Relaxed crystal structures

Sr2BiFeO6 (P21/c), relaxed in r2SCAN+U:
{"group": "P2_1/c", "cell": {"a": 5.726, "b": 5.735, "c": 9.886, "beta": 125.24}, "sites": [["Sr", "4e", 0.2433, 0.0287, 0.7493], ["Fe", "2a", 0, 0, 0], ["Bi", "2d", 0.5, 0, 0.5], ["O", "4e", 0.1763, 0.2223, 0.4646], ["O", "4e", 0.2429, 0.7121, 0.4651], ["O", "4e", 0.3102, 0.013, 0.2441]]}

SrPbLaFeO6 (P21), relaxed in r2SCAN+U:
{"group": "P2_1", "cell": {"a": 5.71, "b": 5.809, "c": 9.916, "beta": 124.88}, "sites": [["Sr", "2a", 0.2384, 0.04, 0.4993], ["La", "2a", 0.7584, 0.9539, 0.0002], ["Fe", "2a", 0.0028, -0.0009, 0.7483], ["Pb", "2a", 0.5057, -0.0012, 0.256], ["O", "2a", 0.1439, 0.2187, 0.1933], ["O", "2a", 0.8441, 0.7904, 0.2847], ["O", "2a", 0.2242, 0.7029, 0.1945], ["O", "2a", 0.7398, 0.3084, 0.2818], ["O", "2a", 0.3317, 0.0253, 0.9934], ["O", "2a", 0.6816, 0.974, 0.5126]]}

BaSr3Bi2Fe2O12 (P1), relaxed in r2SCAN+U:
{"group": "P1", "cell": {"a": 5.768, "b": 5.752, "c": 8.134, "alpha": 90.03, "beta": 89.92, "gamma": 89.98}, "sites": [["Ba", "1a", 0.496, 0.008, 0.7498], ["Sr", "1a", 0.504, 0.976, 0.2507], ["Sr", "1a", 0.0048, 0.52, 0.7509], ["Sr", "1a", 0.9992, 0.4817, 0.2493], ["Fe", "1a", 0.0008, -0.001, 0.0034], ["Fe", "1a", 0.4985, 0.497, 0.4966], ["Bi", "1a", -0.0009, 0.0002, 0.4977], ["Bi", "1a", 0.5, 0.496, 0.0018], ["O", "1a", 0.7192, 0.2311, 0.4675], ["O", "1a", 0.2729, 0.7613, 0.5169], ["O", "1a", 0.7756, 0.7317, 0.0366], ["O", "1a", 0.2144, 0.273, 0.9678], ["O", "1a", 0.765, 0.7231, 0.4636], ["O", "1a", 0.2243, 0.2838, 0.532], ["O", "1a", 0.7315, 0.2182, 0.0323], ["O", "1a", 0.2614, 0.7714, 0.9835], ["O", "1a", 0.063, 0.0193, 0.2444], ["O", "1a", 0.9591, 0.9789, 0.7555], ["O", "1a", 0.4399, 0.4968, 0.2556], ["O", "1a", 0.5605, 0.5029, 0.7449]]}

SrBiCdFeO6 (P21), relaxed in r2SCAN+U:
{"group": "P2_1", "cell": {"a": 5.597, "b": 5.66, "c": 9.764, "beta": 124.78}, "sites": [["Sr", "2a", 0.2379, 0.042, 0.5], ["Cd", "2a", 0.7553, 0.962, 0.0015], ["Fe", "2a", 0.009, 0.0018, 0.7539], ["Bi", "2a", 0.4928, 0.0002, 0.2417], ["O", "2a", 0.133, 0.2001, 0.1946], ["O", "2a", 0.841, 0.7855, 0.2924], ["O", "2a", 0.2485, 0.687, 0.1963], ["O", "2a", 0.7581, 0.2948, 0.2921], ["O", "2a", 0.3502, 0.0559, 0.993], ["O", "2a", 0.677, 0.9883, 0.5027]]}

Sr3CoFeO5 (Cm), relaxed in r2SCAN+U:
{"group": "Cm", "cell": {"a": 21.193, "b": 3.489, "c": 3.965, "beta": 100.29}, "sites": [["Sr", "2a", 0, 0, 0], ["Sr", "2a", 0.1858, 0, 0.2057], ["Sr", "2a", 0.3749, 0, 0.3829], ["Co", "2a", 0.5904, 0, 0.6013], ["Fe", "2a", 0.7829, 0, 0.7955], ["O", "2a", 0.495, 0, 0.4999], ["O", "2a", 0.5912, 0, 0.1013], ["O", "2a", 0.686, 0, 0.702], ["O", "2a", 0.7821, 0, 0.2945], ["O", "2a", 0.8796, 0, 0.8876]]}

SrBiCdFeO6 (Pc), relaxed in r2SCAN+U:
{"group": "Pc", "cell": {"a": 5.59, "b": 5.701, "c": 9.716, "beta": 124.76}, "sites": [["Sr", "2a", 0.24, 0.7858, 0.75], ["Cd", "2a", 0.769, 0.7035, 0.2518], ["Fe", "2a", -0.0005, 0.7468, -0.0002], ["Bi", "2a", 0.4997, 0.75, 0.4999], ["O", "2a", 0.1378, 0.9569, 0.4472], ["O", "2a", 0.8361, 0.5205, 0.5524], ["O", "2a", 0.2232, 0.4677, 0.4508], ["O", "2a", 0.756, 0.0541, 0.5542], ["O", "2a", 0.3608, 0.773, 0.2456], ["O", "2a", 0.6761, 0.7089, 0.7563]]}

SrBiCdFeO6 (R3), relaxed in r2SCAN+U:
{"group": "R3", "cell": {"a": 5.638, "c": 14.037}, "sites": [["Cd", "3a", 0, 0, 0.278], ["Sr", "3a", 0, 0, 0.7631], ["Fe", "3a", 0, 0, 0.0098], ["Bi", "3a", 0, 0, 0.5083], ["O", "9b", 0.4029, 0.0114, 0.2546], ["O", "9b", 0.57, 1.0033, 0.7481]]}
